Relaxed surfaces of HfPd (Pm-3m)

Miller indices refer to the conventional cell with roughly a = 3.3 Å. A slab's termination, or an adsorbate's site, needn't be the most stable one. Unless it was free, the lattice is the bulk crystal's, which may come from another functional.

A (110) slab with Pd4 beyond the crystal's formula (10 Hf and 14 Pd atoms), relaxed in r2SCAN:
24
Lattice="4.6796 0 0 0 6.618 0 0 0 26.699" pbc="T T F"
Pd 2.34 1.84 7.531
Pd 2.34 4.778 7.531
Hf 0 3.309 7.556
Pd 0 0 7.859
Hf 2.34 0 9.511
Hf 2.34 3.309 9.753
Pd 0 1.799 10.032
Pd 0 4.819 10.032
Pd 2.34 1.531 11.891
Pd 2.34 5.087 11.891
Hf 0 0 12.196
Hf 0 3.309 12.242
Hf 2.34 0 14.503
Hf 2.34 3.309 14.457
Pd 0 1.531 14.808
Pd 0 5.087 14.808
Pd 2.34 1.799 16.667
Pd 2.34 4.819 16.667
Hf 0 3.309 16.946
Hf 0 0 17.188
Pd 2.34 0 18.84
Hf 2.34 3.309 19.143
Pd 0 1.84 19.168
Pd 0 4.778 19.168

A (110) slab (4 Hf and 4 Pd atoms), relaxed in r2SCAN:
8
Lattice="3.309 0 0 0 4.6796 0 0 0 22.0194" pbc="T T F"
Hf 0 0 7.392
Pd 1.654 2.34 7.694
Pd 1.654 0 9.554
Hf 0 2.34 9.868
Hf 0 0 12.152
Pd 1.654 2.34 12.465
Pd 1.654 0 14.325
Hf 0 2.34 14.627

A (110) slab with H added as an adsorbate (1 H, 16 Hf and 16 Pd atoms), relaxed in r2SCAN with the first 16 atoms held:
33
Lattice="6.618 4.6796 0 -6.618 4.6796 0 0 0 22.0194" pbc="T T F"
Hf 0 0 6.142
Hf -3.309 4.68 6.142
Hf 0 4.68 6.142
Hf 3.309 4.68 6.142
Pd -1.654 2.34 6.444
Pd 1.654 2.34 6.444
Pd -1.654 7.019 6.444
Pd 1.654 7.019 6.444
Pd -4.963 4.68 8.304
Pd -1.654 4.68 8.304
Pd 1.654 4.68 8.304
Pd 4.963 4.68 8.304
Hf -3.309 2.34 8.618
Hf 0 2.34 8.618
Hf 3.309 2.34 8.618
Hf 0 7.019 8.618
Hf -3.293 4.652 10.915
Hf -0.016 4.707 10.915
Hf 3.325 4.707 10.915
Hf -0.016 9.331 10.915
Pd 1.654 7.019 11.103
Pd -1.438 2.34 11.24
Pd 1.654 2.34 11.222
Pd -1.871 7.019 11.24
Pd -4.963 4.548 13.016
Pd 1.654 4.811 13.016
Pd -1.654 4.68 13.095
Pd 4.963 4.68 13.095
Hf -3.269 2.34 13.33
Hf -0.04 7.019 13.33
Hf 0.071 2.34 13.483
Hf 3.238 2.34 13.483
H 1.654 2.34 14.699

A (110) slab with H added as an adsorbate (1 H, 16 Hf and 16 Pd atoms), relaxed in r2SCAN with the first 16 atoms held:
33
Lattice="6.618 4.6796 0 -6.618 4.6796 0 0 0 22.0194" pbc="T T F"
Hf 0 0 6.142
Hf -3.309 4.68 6.142
Hf 0 4.68 6.142
Hf 3.309 4.68 6.142
Pd -1.654 2.34 6.444
Pd 1.654 2.34 6.444
Pd -1.654 7.019 6.444
Pd 1.654 7.019 6.444
Pd -4.963 4.68 8.304
Pd -1.654 4.68 8.304
Pd 1.654 4.68 8.304
Pd 4.963 4.68 8.304
Hf -3.309 2.34 8.618
Hf 0 2.34 8.618
Hf 3.309 2.34 8.618
Hf 0 7.019 8.618
Hf -3.309 4.68 10.83
Hf 0.008 4.679 10.896
Hf 3.309 4.677 10.91
Hf 6.61 4.679 10.896
Pd 1.812 2.307 11.227
Pd -1.815 2.366 11.219
Pd -1.812 6.987 11.227
Pd 1.815 7.045 11.219
Pd -4.922 4.667 13.076
Pd -1.696 4.667 13.076
Pd 1.659 4.683 13.078
Pd 4.959 4.683 13.078
Hf -0.001 2.345 13.272
Hf 0.001 7.024 13.272
Hf 3.309 7.014 13.447
Hf 3.309 2.341 13.45
H -3.309 4.78 14.114

A (110) slab (16 Hf and 16 Pd atoms), relaxed in r2SCAN with the first 16 atoms held:
32
Lattice="6.618 4.6796 0 -6.618 4.6796 0 0 0 22.0194" pbc="T T F"
Hf 0 0 6.142
Hf -3.309 4.68 6.142
Hf 0 4.68 6.142
Hf 3.309 4.68 6.142
Pd -1.654 2.34 6.444
Pd 1.654 2.34 6.444
Pd -1.654 7.019 6.444
Pd 1.654 7.019 6.444
Pd -4.963 4.68 8.304
Pd -1.654 4.68 8.304
Pd 1.654 4.68 8.304
Pd 4.963 4.68 8.304
Hf -3.309 2.34 8.618
Hf 0 2.34 8.618
Hf 3.309 2.34 8.618
Hf 0 7.019 8.618
Hf -0.001 0.017 10.902
Hf -3.308 4.697 10.902
Hf -0.001 4.662 10.902
Hf 3.31 4.662 10.902
Pd -1.749 2.34 11.22
Pd 1.654 2.34 11.229
Pd -1.56 7.019 11.22
Pd 1.654 7.019 11.211
Pd -4.963 4.675 13.075
Pd -1.654 4.68 13.078
Pd 1.654 4.684 13.075
Pd 4.963 4.68 13.078
Hf -0.012 2.34 13.369
Hf -3.297 7.019 13.369
Hf 0.011 7.019 13.399
Hf 3.298 7.019 13.399

A (110) slab with O added as an adsorbate (16 Hf, 1 O and 16 Pd atoms), relaxed in r2SCAN with the first 16 atoms held:
33
Lattice="6.618 4.6796 0 -6.618 4.6796 0 0 0 22.0194" pbc="T T F"
Hf 0 0 6.142
Hf -3.309 4.68 6.142
Hf 0 4.68 6.142
Hf 3.309 4.68 6.142
Pd -1.654 2.34 6.444
Pd 1.654 2.34 6.444
Pd -1.654 7.019 6.444
Pd 1.654 7.019 6.444
Pd -4.963 4.68 8.304
Pd -1.654 4.68 8.304
Pd 1.654 4.68 8.304
Pd 4.963 4.68 8.304
Hf -3.309 2.34 8.618
Hf 0 2.34 8.618
Hf 3.309 2.34 8.618
Hf 0 7.019 8.618
Hf 0.016 0.076 10.927
Hf -3.324 4.61 10.928
Hf 0.015 4.61 10.928
Hf 3.293 4.756 10.927
Pd -1.654 7.026 11.019
Pd 1.781 2.343 11.14
Pd 1.528 7.022 11.14
Pd -1.654 2.344 11.317
Pd 4.963 4.503 13
Pd -1.654 4.862 13.002
Pd -4.966 4.683 13.096
Pd 1.657 4.683 13.096
Hf 3.277 2.343 13.333
Hf 0.032 7.023 13.333
Hf -3.236 2.343 13.575
Hf -0.073 2.343 13.575
O -1.654 2.334 14.716

A (110) slab (4 Hf and 4 Pd atoms), relaxed in RPBE:
8
Lattice="3.356 0 0 0 4.7462 0 0 0 22.1192" pbc="T T F"
Hf 0 0 7.468
Pd 1.678 2.373 7.682
Pd 1.678 0 9.678
Hf 0 2.373 9.909
Hf 0 0 12.21
Pd 1.678 2.373 12.441
Pd 1.678 0 14.437
Hf 0 2.373 14.651

A (110) slab with H added as an adsorbate (1 H, 8 Hf and 8 Pd atoms), relaxed in RPBE with the first 8 atoms held:
17
Lattice="3.356 4.7462 0 -3.356 4.7462 0 0 0 22.1192" pbc="T T F"
Hf 0 0 6.218
Hf 0 4.746 6.218
Pd -1.678 2.373 6.432
Pd 1.678 2.373 6.432
Pd -1.678 4.746 8.428
Pd 1.678 4.746 8.428
Hf 0 2.373 8.659
Hf 0 7.119 8.659
Hf -0.002 0.042 10.992
Hf 0.002 4.788 10.992
Pd 1.678 2.431 11.117
Pd -1.678 2.439 11.25
Pd 1.678 4.614 13.156
Pd -1.678 4.974 13.154
Hf -0.06 2.419 13.466
Hf 0.06 7.165 13.466
H -1.678 2.43 14.673

A (110) slab with H added as an adsorbate (1 H, 8 Hf and 8 Pd atoms), relaxed in RPBE with the first 8 atoms held:
17
Lattice="3.356 4.7462 0 -3.356 4.7462 0 0 0 22.1192" pbc="T T F"
Hf 0 0 6.218
Hf 0 4.746 6.218
Pd -1.678 2.373 6.432
Pd 1.678 2.373 6.432
Pd -1.678 4.746 8.428
Pd 1.678 4.746 8.428
Hf 0 2.373 8.659
Hf 0 7.119 8.659
Hf 0 9.49 10.9
Hf 0 4.838 10.976
Pd -1.478 2.437 11.25
Pd 1.478 2.437 11.25
Pd -1.606 4.805 13.216
Pd 1.606 4.805 13.216
Hf 0 7.265 13.321
Hf 0 2.32 13.501
H 0 9.411 14.184

A (110) slab (8 Hf and 8 Pd atoms), relaxed in RPBE with the first 8 atoms held:
16
Lattice="3.356 4.7462 0 -3.356 4.7462 0 0 0 22.1192" pbc="T T F"
Hf 0 0 6.218
Hf 0 4.746 6.218
Pd -1.678 2.373 6.432
Pd 1.678 2.373 6.432
Pd -1.678 4.746 8.428
Pd 1.678 4.746 8.428
Hf 0 2.373 8.659
Hf 0 7.119 8.659
Hf 0 0.034 10.971
Hf 0 4.78 10.971
Pd -1.678 2.423 11.181
Pd 1.678 2.42 11.184
Pd -1.678 4.785 13.194
Pd 1.678 4.79 13.195
Hf 0.001 2.411 13.406
Hf -0.001 7.158 13.406

A (110) slab with S added as an adsorbate (8 Hf, 8 Pd and 1 S atoms), relaxed in r2SCAN with the first 8 atoms held:
17
Lattice="3.309 4.6796 0 -3.309 4.6796 0 0 0 22.0194" pbc="T T F"
Hf 0 0 6.142
Hf 0 4.68 6.142
Pd -1.654 2.34 6.444
Pd 1.654 2.34 6.444
Pd -1.654 4.68 8.304
Pd 1.654 4.68 8.304
Hf 0 2.34 8.618
Hf 0 7.019 8.618
Hf 0 0 10.905
Hf 0 4.68 10.905
Pd 1.654 2.34 11.037
Pd -1.654 2.34 11.281
Pd 1.654 4.536 13.022
Pd -1.654 4.824 13.022
Hf -0.008 2.34 13.425
Hf 0.008 7.019 13.425
S -1.654 2.34 15.207

A (110) slab with H added as an adsorbate (1 H, 8 Hf and 8 Pd atoms), relaxed in r2SCAN with the first 8 atoms held:
17
Lattice="3.309 4.6796 0 -3.309 4.6796 0 0 0 22.0194" pbc="T T F"
Hf 0 0 6.142
Hf 0 4.68 6.142
Pd -1.654 2.34 6.444
Pd 1.654 2.34 6.444
Pd -1.654 4.68 8.304
Pd 1.654 4.68 8.304
Hf 0 2.34 8.618
Hf 0 7.019 8.618
Hf -2.509 4.658 10.933
Hf 0.8 4.701 10.933
Pd -0.852 7.02 11.223
Pd -0.798 2.338 11.343
Pd 2.409 4.518 13.076
Pd -0.899 4.843 13.076
Hf 0.712 2.34 13.492
Hf 0.798 7.02 13.461
H -0.902 2.341 14.674

A (110) slab with S added as an adsorbate (16 Hf, 16 Pd and 1 S atoms), relaxed in r2SCAN with the first 16 atoms held:
33
Lattice="6.618 4.6796 0 -6.618 4.6796 0 0 0 22.0194" pbc="T T F"
Hf 0 0 6.142
Hf -3.309 4.68 6.142
Hf 0 4.68 6.142
Hf 3.309 4.68 6.142
Pd -1.654 2.34 6.444
Pd 1.654 2.34 6.444
Pd -1.654 7.019 6.444
Pd 1.654 7.019 6.444
Pd -4.963 4.68 8.304
Pd -1.654 4.68 8.304
Pd 1.654 4.68 8.304
Pd 4.963 4.68 8.304
Hf -3.309 2.34 8.618
Hf 0 2.34 8.618
Hf 3.309 2.34 8.618
Hf 0 7.019 8.618
Hf -0.001 0.06 10.913
Hf -3.308 4.74 10.913
Hf 0.006 4.664 10.897
Hf 3.303 4.664 10.897
Pd -1.762 2.365 11.142
Pd -1.547 7.044 11.142
Pd 1.654 7.154 11.191
Pd 1.654 2.302 11.288
Pd -1.624 4.688 13.042
Pd 4.933 4.688 13.042
Pd 1.654 4.778 13.023
Pd -4.963 4.514 13.163
Hf -3.293 2.336 13.361
Hf -0.016 7.016 13.361
Hf -0.015 2.357 13.452
Hf 3.324 2.357 13.452
S 1.654 1.51 15.06

A (110) slab with S added as an adsorbate (16 Hf, 16 Pd and 1 S atoms), relaxed in r2SCAN with the first 16 atoms held:
33
Lattice="6.618 4.6796 0 -6.618 4.6796 0 0 0 22.0194" pbc="T T F"
Hf 0 0 6.142
Hf -3.309 4.68 6.142
Hf 0 4.68 6.142
Hf 3.309 4.68 6.142
Pd -1.654 2.34 6.444
Pd 1.654 2.34 6.444
Pd -1.654 7.019 6.444
Pd 1.654 7.019 6.444
Pd -4.963 4.68 8.304
Pd -1.654 4.68 8.304
Pd 1.654 4.68 8.304
Pd 4.963 4.68 8.304
Hf -3.309 2.34 8.618
Hf 0 2.34 8.618
Hf 3.309 2.34 8.618
Hf 0 7.019 8.618
Hf -0.001 0.065 10.915
Hf -0.001 4.615 10.915
Hf 3.31 4.615 10.915
Hf -3.308 4.745 10.915
Pd -1.81 2.34 11.126
Pd -1.499 7.019 11.126
Pd 1.654 7.019 11.108
Pd 1.654 2.34 11.326
Pd -4.963 4.562 13.044
Pd 1.654 4.797 13.044
Pd -1.654 4.68 13.062
Pd 4.963 4.68 13.062
Hf -3.296 2.34 13.34
Hf -0.013 7.019 13.34
Hf -0.02 2.34 13.498
Hf -3.289 7.019 13.498
S 1.654 2.34 15.256
